Relaxed crystal structures

IrZn4 (I4/m), relaxed in r2SCAN:
{"group": "I4/m", "cell": {"a": 6.06, "c": 3.752}, "sites": [["Ir", "2a", 0, 0, 0], ["Zn", "8h", 0.2057, 0.3946, 0]]}

HoAu4 (I4/m), relaxed in r2SCAN:
{"group": "I4/m", "cell": {"a": 6.717, "c": 4.192}, "sites": [["Ho", "2a", 0, 0, 0], ["Au", "8h", 0.1993, 0.4017, 0]]}

Ho4Au16H (P4/m), no spin, relaxed in r2SCAN:
{"group": "P4/m", "cell": {"a": 6.716, "c": 8.44}, "sites": [["H", "1a", 0, 0, 0], ["Ho", "2g", 0, 0, 0.2551], ["Ho", "1c", 0.5, 0.5, 0], ["Ho", "1d", 0.5, 0.5, 0.5], ["Au", "8l", 0.1996, 0.4021, 0.2508], ["Au", "4j", 0.6921, 0.8967, 0], ["Au", "4k", 0.699, 0.8989, 0.5]]}

GaPb4 (I4/m), relaxed in r2SCAN:
{"group": "I4/m", "cell": {"a": 7.975, "c": 4.557}, "sites": [["Ga", "2a", 0, 0, 0], ["Pb", "8h", 0.212, 0.4079, 0]]}

ScAu4 (I4/m), relaxed in MS2:
{"group": "I4/m", "cell": {"a": 6.542, "c": 4.028}, "sites": [["Sc", "2a", 0, 0, 0], ["Au", "8h", 0.2018, 0.3981, 0]]}

ZrAu4 (I4/m), relaxed in r2SCAN:
{"group": "I4/m", "cell": {"a": 6.621, "c": 4.111}, "sites": [["Zr", "2a", 0, 0, 0], ["Au", "8h", 0.2038, 0.3949, 0]]}

ScAu4 (P21/m), no spin, relaxed in r2SCAN:
{"group": "P2_1/m", "cell": {"a": 5.065, "b": 4.88, "c": 7.62, "beta": 108.67}, "sites": [["Sc", "2e", 0.0634, 0.25, 0.3091], ["Au", "2e", 0.2578, 0.25, 0.7055], ["Au", "2e", 0.4662, 0.25, 0.1085], ["Au", "2e", 0.6657, 0.25, 0.505], ["Au", "2e", 0.8659, 0.25, 0.9045]]}

WNi4 (I4/m), relaxed in r2SCAN:
{"group": "I4/m", "cell": {"a": 5.68, "c": 3.516}, "sites": [["W", "2a", 0, 0, 0], ["Ni", "8h", 0.199, 0.4005, 0]]}

MoNi4 (I4/m), relaxed in r2SCAN:
{"group": "I4/m", "cell": {"a": 5.668, "c": 3.518}, "sites": [["Mo", "2a", 0, 0, 0], ["Ni", "8h", 0.1988, 0.4008, 0]]}

ScAg4 (I4/m), relaxed in r2SCAN:
{"group": "I4/m", "cell": {"a": 6.602, "c": 4.07}, "sites": [["Sc", "2a", 0, 0, 0], ["Ag", "8h", 0.1995, 0.4002, 0]]}

La4Ag (I4/m), relaxed in r2SCAN:
{"group": "I4/m", "cell": {"a": 9.336, "c": 3.877}, "sites": [["La", "8h", 0.2303, 0.4198, 0], ["Ag", "2a", 0, 0, 0]]}

Ag8H (Fm-3m), no spin, relaxed in r2SCAN:
{"group": "Fm-3m", "cell": {"a": 8.281}, "sites": [["H", "4a", 0, 0, 0], ["Ag", "24e", 0.2537, 0, 0], ["Ag", "8c", 0.25, 0.25, 0.25]]}
